Relaxed structures from a DFT study of a neutral In atom on Ga's site in clean GaAs(110)

They can include metastable forms and reference structures, such as a clean host or a free molecule. Learned potentials proposed many of the starting structures, and made any amorphous part.

A slab (As54Ga53H12In), relaxed in r2SCAN+rVV10 with the first 24 atoms held:
120
Lattice="11.9806 0 0 0 11.2954 0 0 0 30" pbc="T T F"
H 0 0.529 6.033
H 3.994 0.529 6.033
H 7.987 0.529 6.033
H 1.997 3.73 6
H 5.99 3.73 6
H 9.984 3.73 6
H 0 6.176 6.033
H 3.994 6.176 6.033
H 7.987 6.176 6.033
H 1.997 9.378 6
H 5.99 9.378 6
H 9.984 9.378 6
As 0 1.412 7.282
As 3.994 1.412 7.282
As 7.987 1.412 7.282
Ga 1.997 2.824 7.282
Ga 5.99 2.824 7.282
Ga 9.984 2.824 7.282
As 0 7.06 7.282
As 3.994 7.06 7.282
As 7.987 7.06 7.282
Ga 1.997 8.472 7.282
Ga 5.99 8.472 7.282
Ga 9.984 8.472 7.282
Ga 0 5.565 9.231
Ga 3.994 5.566 9.231
Ga 7.987 5.566 9.231
Ga 0 11.214 9.231
Ga 3.993 11.214 9.232
Ga 7.987 11.214 9.232
As 1.997 4.154 9.3
As 5.99 4.154 9.299
As 9.984 4.154 9.3
As 1.997 9.802 9.3
As 5.99 9.802 9.3
As 9.984 9.802 9.3
As 0 1.326 11.243
As 3.994 1.324 11.246
As 7.987 1.324 11.246
As 0 6.972 11.243
As 3.994 6.973 11.243
As 7.987 6.973 11.243
Ga 1.997 2.737 11.281
Ga 5.99 2.736 11.279
Ga 9.983 2.737 11.281
Ga 1.997 8.384 11.279
Ga 5.99 8.385 11.281
Ga 9.984 8.384 11.279
Ga 0 5.563 13.25
Ga 3.994 5.564 13.248
Ga 7.986 5.564 13.248
Ga 0 11.212 13.248
As 1.998 4.152 13.267
As 5.99 4.151 13.263
As 9.983 4.152 13.267
As 1.996 9.799 13.264
As 5.99 9.798 13.268
As 9.984 9.799 13.264
Ga 3.993 11.21 13.252
Ga 7.987 11.21 13.252
Ga 5.99 2.734 15.25
As 0 1.328 15.25
As 3.994 1.321 15.259
As 7.986 1.321 15.259
Ga 1.999 2.735 15.255
Ga 9.981 2.735 15.255
As 0 6.971 15.255
As 3.994 6.972 15.253
As 7.987 6.972 15.253
Ga 1.997 8.384 15.252
Ga 5.99 8.385 15.258
Ga 9.984 8.384 15.252
As 9.981 4.15 17.244
As 1.999 4.15 17.244
As 5.99 4.151 17.235
As 1.994 9.806 17.237
As 5.99 9.804 17.247
As 9.987 9.806 17.237
Ga 0 5.557 17.258
Ga 3.995 5.565 17.26
Ga 7.986 5.565 17.261
Ga 0 11.22 17.258
Ga 3.993 11.216 17.275
Ga 7.987 11.216 17.275
Ga 1.997 2.736 19.231
Ga 5.99 2.743 19.224
Ga 9.983 2.736 19.231
Ga 1.984 8.378 19.209
Ga 5.99 8.392 19.233
Ga 9.996 8.378 19.209
As 0 1.313 19.274
As 3.995 1.315 19.293
As 7.986 1.315 19.293
As 0 6.943 19.271
As 3.988 6.973 19.263
As 7.993 6.973 19.263
As 2.004 4.16 21.24
As 5.991 4.224 21.184
As 9.977 4.16 21.24
As 1.986 9.797 21.212
As 5.99 9.827 21.24
As 9.995 9.798 21.212
Ga 0 5.576 21.342
Ga 3.985 5.612 21.324
Ga 7.996 5.612 21.324
Ga 0 11.23 21.331
Ga 3.97 11.224 21.353
Ga 8.011 11.225 21.353
Ga 1.973 2.324 22.811
Ga 10.008 2.325 22.811
Ga 1.991 7.984 22.804
Ga 5.99 7.991 22.807
Ga 9.989 7.984 22.804
In 5.99 2.328 22.942
As 0 1.139 23.485
As 0 6.795 23.49
As 3.992 6.806 23.485
As 7.989 6.806 23.485
As 3.847 1.03 23.562
As 8.134 1.03 23.561

A slab (As54Ga53H12In), relaxed in r2SCAN+rVV10 with the first 24 atoms held:
120
Lattice="11.9806 0 0 0 11.2954 0 0 0 30" pbc="T T F"
H 0 0.529 6.033
H 3.994 0.529 6.033
H 7.987 0.529 6.033
H 1.997 3.73 6
H 5.99 3.73 6
H 9.984 3.73 6
H 0 6.176 6.033
H 3.994 6.176 6.033
H 7.987 6.176 6.033
H 1.997 9.378 6
H 5.99 9.378 6
H 9.984 9.378 6
As 0 1.412 7.282
As 3.994 1.412 7.282
As 7.987 1.412 7.282
Ga 1.997 2.824 7.282
Ga 5.99 2.824 7.282
Ga 9.984 2.824 7.282
As 0 7.06 7.282
As 3.994 7.06 7.282
As 7.987 7.06 7.282
Ga 1.997 8.472 7.282
Ga 5.99 8.472 7.282
Ga 9.984 8.472 7.282
Ga 0 5.566 9.231
Ga 3.994 5.566 9.232
Ga 7.987 5.566 9.231
Ga 0 11.213 9.232
Ga 3.994 11.213 9.23
Ga 7.987 11.213 9.232
As 1.997 4.155 9.299
As 5.99 4.155 9.299
As 9.984 4.154 9.3
As 1.997 9.801 9.301
As 5.99 9.801 9.301
As 9.984 9.802 9.3
As 0.001 1.325 11.244
As 3.994 1.325 11.241
As 7.986 1.325 11.244
As -0.001 6.972 11.244
As 3.993 6.972 11.244
As 7.988 6.972 11.244
Ga 1.997 2.737 11.279
Ga 5.99 2.737 11.279
Ga 9.984 2.736 11.28
Ga 1.997 8.383 11.282
Ga 5.99 8.383 11.282
Ga 9.984 8.385 11.281
Ga -0.001 5.563 13.249
Ga 7.988 5.563 13.249
Ga 0.002 11.211 13.249
Ga 3.993 11.211 13.245
Ga 7.985 11.211 13.249
As 1.996 4.151 13.265
As 5.991 4.151 13.265
As 9.984 4.15 13.266
Ga 3.993 5.563 13.25
As 1.997 9.798 13.268
As 5.99 9.798 13.268
As 9.984 9.803 13.265
As 3.993 1.322 15.248
As 0.002 1.32 15.256
As 7.985 1.32 15.257
Ga 1.996 2.735 15.253
Ga 5.99 2.735 15.253
Ga 9.984 2.729 15.251
As 3.994 6.972 15.256
As 7.99 6.976 15.251
As 11.977 6.976 15.251
Ga 1.997 8.384 15.26
Ga 5.99 8.384 15.261
Ga 9.984 8.389 15.253
As 9.984 4.141 17.24
As 1.988 4.165 17.232
As 5.999 4.165 17.232
As 9.984 9.799 17.248
Ga 3.993 5.568 17.265
Ga 7.998 5.565 17.254
Ga 11.97 5.565 17.254
As 1.998 9.799 17.253
As 5.989 9.799 17.253
Ga 0.001 11.21 17.267
Ga 3.993 11.215 17.258
Ga 7.987 11.21 17.267
As 3.994 1.368 19.224
Ga 1.983 2.749 19.21
Ga 6.004 2.749 19.21
Ga 9.984 2.718 19.223
Ga 1.988 8.37 19.23
Ga 5.999 8.37 19.23
Ga 9.984 8.382 19.234
As 0.004 1.301 19.283
As 7.983 1.301 19.283
As 7.995 6.949 19.271
As 11.973 6.949 19.271
As 3.994 6.961 19.281
As 1.996 4.164 21.221
As 5.992 4.164 21.221
As 9.984 4.15 21.221
Ga 3.994 5.582 21.335
Ga 7.994 5.575 21.331
Ga 11.974 5.575 21.331
As 1.904 9.738 21.27
As 6.083 9.738 21.27
As 9.984 9.798 21.251
Ga 8.009 11.231 21.356
Ga 11.958 11.231 21.356
In 3.994 11.27 21.466
Ga 9.984 2.336 22.814
Ga 1.967 7.918 22.844
Ga 6.021 7.918 22.844
Ga 9.984 7.958 22.824
Ga 1.994 2.402 22.873
Ga 5.993 2.402 22.873
As 0.005 1.162 23.499
As 7.983 1.162 23.499
As 8.013 6.734 23.513
As 11.955 6.733 23.513
As 3.994 6.767 23.501
As 3.994 1.348 23.733

A slab (As54Ga53H12In), relaxed in r2SCAN+rVV10 with the first 24 atoms held:
120
Lattice="11.9806 0 0 0 11.2954 0 0 0 30" pbc="T T F"
H 0 0.529 6.033
H 3.994 0.529 6.033
H 7.987 0.529 6.033
H 1.997 3.73 6
H 5.99 3.73 6
H 9.984 3.73 6
H 0 6.176 6.033
H 3.994 6.176 6.033
H 7.987 6.176 6.033
H 1.997 9.378 6
H 5.99 9.378 6
H 9.984 9.378 6
As 0 1.412 7.282
As 3.994 1.412 7.282
As 7.987 1.412 7.282
Ga 1.997 2.824 7.282
Ga 5.99 2.824 7.282
Ga 9.984 2.824 7.282
As 0 7.06 7.282
As 3.994 7.06 7.282
As 7.987 7.06 7.282
Ga 1.997 8.472 7.282
Ga 5.99 8.472 7.282
Ga 9.984 8.472 7.282
Ga 0 5.566 9.232
Ga 3.993 5.567 9.232
Ga 7.988 5.567 9.232
Ga 0 11.214 9.232
Ga 3.993 11.212 9.232
Ga 7.987 11.212 9.232
As 1.997 4.155 9.3
As 5.99 4.157 9.296
As 9.983 4.155 9.3
As 1.996 9.802 9.3
As 5.99 9.801 9.301
As 9.984 9.802 9.3
As 0 1.33 11.241
As 3.994 1.323 11.244
As 7.986 1.323 11.245
As 0 6.97 11.246
As 3.993 6.973 11.246
As 7.988 6.973 11.246
Ga 1.999 2.736 11.28
Ga 5.99 2.735 11.27
Ga 9.981 2.736 11.28
Ga 1.996 8.385 11.281
Ga 5.99 8.384 11.283
Ga 9.985 8.385 11.281
Ga 0 5.553 13.247
Ga 0 11.22 13.247
As 1.999 4.146 13.269
As 5.99 4.15 13.251
As 9.981 4.146 13.269
Ga 3.993 5.562 13.252
Ga 7.988 5.562 13.252
As 1.992 9.805 13.263
As 5.99 9.801 13.269
As 9.988 9.805 13.263
Ga 3.993 11.213 13.254
Ga 7.987 11.213 13.254
Ga 5.99 2.737 15.237
As 3.983 6.988 15.247
As 7.998 6.988 15.247
Ga 1.981 8.381 15.243
Ga 9.999 8.381 15.243
As 0 1.322 15.261
As 3.994 1.32 15.265
As 7.986 1.32 15.265
Ga 1.998 2.733 15.262
Ga 9.983 2.733 15.262
As 0 6.954 15.252
Ga 5.99 8.387 15.26
As 5.99 4.231 17.159
As 1.983 9.777 17.242
As 9.998 9.777 17.242
As 2.001 4.15 17.253
As 9.979 4.15 17.253
Ga 0 5.557 17.271
Ga 3.977 5.594 17.257
Ga 8.004 5.594 17.258
As 5.99 9.796 17.255
Ga 0 11.21 17.271
Ga 3.975 11.185 17.26
Ga 8.006 11.185 17.26
Ga 1.981 2.733 19.241
Ga 10 2.733 19.241
Ga 1.994 8.372 19.239
Ga 5.99 8.379 19.242
Ga 9.987 8.372 19.239
As 3.891 1.226 19.298
As 8.09 1.226 19.298
As 0 1.312 19.284
In 5.99 2.746 19.274
As 0 6.946 19.288
As 3.995 6.955 19.298
As 7.986 6.955 19.298
As 2.002 4.166 21.249
As 9.979 4.166 21.249
As 5.99 9.812 21.245
As 1.977 9.785 21.254
As 10.004 9.785 21.254
Ga 0 11.232 21.343
As 5.991 4.247 21.417
Ga 0 5.58 21.355
Ga 3.973 5.624 21.394
Ga 8.009 5.624 21.394
Ga 3.969 11.197 21.372
Ga 8.012 11.197 21.372
Ga 1.997 2.333 22.821
Ga 9.984 2.333 22.821
Ga 5.99 8.003 22.844
Ga 5.99 2.331 22.867
Ga 1.974 7.983 22.852
Ga 10.007 7.983 22.852
As 0 1.146 23.495
As 3.985 1.139 23.505
As 7.996 1.139 23.505
As 0 6.763 23.524
As 3.982 6.839 23.543
As 7.999 6.839 23.543

A slab (As54Ga53H12In), relaxed in r2SCAN+rVV10 with the first 24 atoms held:
120
Lattice="11.9806 0 0 0 11.2954 0 0 0 30" pbc="T T F"
H 0 0.529 6.033
H 3.994 0.529 6.033
H 7.987 0.529 6.033
H 1.997 3.73 6
H 5.99 3.73 6
H 9.984 3.73 6
H 0 6.176 6.033
H 3.994 6.176 6.033
H 7.987 6.176 6.033
H 1.997 9.378 6
H 5.99 9.378 6
H 9.984 9.378 6
As 0 1.412 7.282
As 3.994 1.412 7.282
As 7.987 1.412 7.282
Ga 1.997 2.824 7.282
Ga 5.99 2.824 7.282
Ga 9.984 2.824 7.282
As 0 7.06 7.282
As 3.994 7.06 7.282
As 7.987 7.06 7.282
Ga 1.997 8.472 7.282
Ga 5.99 8.472 7.282
Ga 9.984 8.472 7.282
Ga 3.994 5.566 9.234
Ga 7.988 5.566 9.232
Ga 11.979 5.566 9.232
Ga 0.002 11.213 9.232
Ga 3.994 11.21 9.222
Ga 7.985 11.213 9.232
As 1.996 4.155 9.301
As 5.991 4.155 9.301
As 9.984 4.152 9.303
As 1.997 9.8 9.301
As 5.99 9.8 9.301
As 9.984 9.806 9.298
As 0.002 1.319 11.247
As 3.994 1.325 11.224
As 7.984 1.319 11.247
As 3.993 6.974 11.247
As 7.992 6.978 11.242
As 11.975 6.978 11.242
Ga 1.996 2.736 11.281
Ga 5.991 2.736 11.281
Ga 9.984 2.725 11.278
Ga 1.996 8.385 11.285
Ga 5.991 8.385 11.285
Ga 9.984 8.393 11.279
Ga 8.004 5.56 13.239
Ga 11.964 5.56 13.239
Ga 3.993 11.212 13.223
As 9.984 4.132 13.266
As 1.985 4.168 13.257
As 6.002 4.168 13.257
Ga 3.993 5.565 13.254
As 1.997 9.796 13.276
As 5.99 9.796 13.276
As 9.984 9.797 13.275
Ga 0 11.209 13.258
Ga 7.987 11.209 13.258
As 3.993 1.4 15.158
Ga 1.98 2.763 15.248
Ga 6.007 2.763 15.248
Ga 1.977 8.352 15.249
Ga 6.01 8.352 15.249
As 0.003 1.32 15.267
As 7.984 1.32 15.267
Ga 9.984 2.729 15.268
As 8.002 6.946 15.255
As 11.965 6.946 15.255
As 3.993 6.966 15.266
Ga 9.984 8.379 15.265
As 9.984 4.144 17.262
As 1.998 4.15 17.263
As 5.989 4.15 17.263
Ga 3.993 5.564 17.28
Ga 7.989 5.56 17.283
Ga 11.978 5.56 17.283
As 1.892 9.713 17.261
As 6.095 9.713 17.261
As 9.984 9.793 17.259
In 3.994 11.216 17.288
Ga 8.007 11.21 17.281
Ga 11.961 11.21 17.281
Ga 9.984 8.377 19.248
As 0.004 1.314 19.294
As 7.983 1.314 19.295
Ga 9.984 2.733 19.253
Ga 1.981 2.767 19.276
Ga 6.006 2.767 19.276
As 8.002 6.934 19.316
As 11.966 6.934 19.316
As 3.994 6.953 19.299
Ga 1.978 8.352 19.268
Ga 6.009 8.352 19.268
As 3.994 1.393 19.419
As 9.984 9.82 21.244
As 9.984 4.148 21.274
As 1.985 4.182 21.285
As 6.002 4.182 21.285
As 2 9.819 21.252
As 5.987 9.819 21.252
Ga 3.994 5.592 21.369
Ga 8.004 5.586 21.39
Ga 11.964 5.586 21.39
Ga 0.002 11.237 21.355
Ga 3.994 11.245 21.417
Ga 7.985 11.237 21.355
Ga 9.984 2.316 22.844
Ga 1.994 7.994 22.834
Ga 5.993 7.994 22.834
Ga 9.984 8.007 22.836
Ga 1.999 2.338 22.851
Ga 5.988 2.338 22.851
As 0.005 1.137 23.515
As 7.982 1.137 23.515
As 3.994 6.814 23.515
As 7.994 6.822 23.526
As 11.974 6.822 23.526
As 3.994 1.166 23.568

A slab (As54Ga53H12In), relaxed in r2SCAN+rVV10 with the first 24 atoms held:
120
Lattice="11.9806 0 0 0 11.2954 0 0 0 30" pbc="T T F"
H 0 0.529 6.033
H 3.994 0.529 6.033
H 7.987 0.529 6.033
H 1.997 3.73 6
H 5.99 3.73 6
H 9.984 3.73 6
H 0 6.176 6.033
H 3.994 6.176 6.033
H 7.987 6.176 6.033
H 1.997 9.378 6
H 5.99 9.378 6
H 9.984 9.378 6
As 0 1.412 7.282
As 3.994 1.412 7.282
As 7.987 1.412 7.282
Ga 1.997 2.824 7.282
Ga 5.99 2.824 7.282
Ga 9.984 2.824 7.282
As 0 7.06 7.282
As 3.994 7.06 7.282
As 7.987 7.06 7.282
Ga 1.997 8.472 7.282
Ga 5.99 8.472 7.282
Ga 9.984 8.472 7.282
Ga 3.994 5.568 9.236
Ga 8.002 5.563 9.225
Ga 11.966 5.563 9.225
Ga 0 11.213 9.236
Ga 3.994 11.208 9.214
Ga 7.987 11.213 9.236
As 9.984 4.139 9.303
As 1.985 4.17 9.292
As 6.002 4.17 9.292
As 1.995 9.797 9.308
As 5.992 9.797 9.308
As 9.984 9.799 9.306
As 3.993 1.402 11.148
As 8.003 6.948 11.246
As 11.965 6.948 11.246
As 0.003 1.319 11.255
As 7.984 1.319 11.255
Ga 9.984 2.727 11.292
Ga 1.979 2.762 11.272
Ga 6.007 2.762 11.272
As 3.993 6.967 11.255
Ga 1.977 8.353 11.274
Ga 6.01 8.353 11.274
Ga 9.984 8.382 11.29
As 1.997 4.146 13.285
As 5.99 4.146 13.284
As 9.984 4.138 13.284
Ga 3.993 5.56 13.266
Ga 7.99 5.555 13.268
Ga 11.977 5.555 13.268
As 1.893 9.71 13.286
As 6.094 9.71 13.285
As 9.984 9.791 13.285
In 3.994 11.213 13.273
Ga 8.006 11.206 13.267
Ga 11.961 11.206 13.267
As 0.003 1.319 15.277
As 7.983 1.319 15.277
Ga 9.984 2.728 15.28
Ga 1.979 2.763 15.302
Ga 6.008 2.763 15.302
As 8.002 6.944 15.292
As 11.965 6.944 15.292
As 3.994 6.964 15.278
Ga 1.977 8.35 15.298
Ga 6.01 8.35 15.298
Ga 9.984 8.378 15.28
As 3.993 1.401 15.397
As 9.984 4.134 17.281
As 1.985 4.169 17.291
As 6.002 4.169 17.291
Ga 3.993 5.567 17.294
Ga 8.004 5.563 17.312
Ga 11.964 5.563 17.312
As 1.997 9.797 17.27
As 5.99 9.797 17.27
As 9.984 9.799 17.269
Ga 0.001 11.211 17.289
Ga 3.993 11.213 17.333
Ga 7.986 11.211 17.289
As 0.003 1.306 19.306
As 3.994 1.311 19.339
As 7.984 1.306 19.307
Ga 1.996 2.734 19.264
Ga 5.991 2.734 19.264
Ga 9.984 2.723 19.265
As 3.993 6.964 19.306
As 7.992 6.968 19.313
As 11.976 6.968 19.313
Ga 1.996 8.386 19.26
Ga 5.99 8.386 19.26
Ga 9.984 8.394 19.264
As 1.996 4.169 21.266
As 5.991 4.168 21.266
As 9.984 4.166 21.262
As 1.998 9.814 21.269
As 5.989 9.814 21.269
As 9.984 9.82 21.268
Ga 3.994 5.59 21.365
Ga 7.989 5.59 21.37
Ga 11.979 5.59 21.369
Ga 0.003 11.237 21.371
Ga 3.994 11.237 21.396
Ga 7.984 11.236 21.371
Ga 1.998 2.341 22.846
Ga 5.989 2.341 22.846
Ga 9.984 2.338 22.839
Ga 1.996 7.98 22.84
Ga 5.991 7.981 22.84
Ga 9.984 7.985 22.839
As 0 1.155 23.521
As 3.993 1.162 23.543
As 7.986 1.155 23.521
As 3.993 6.797 23.52
As 7.989 6.799 23.523
As 11.978 6.799 23.523
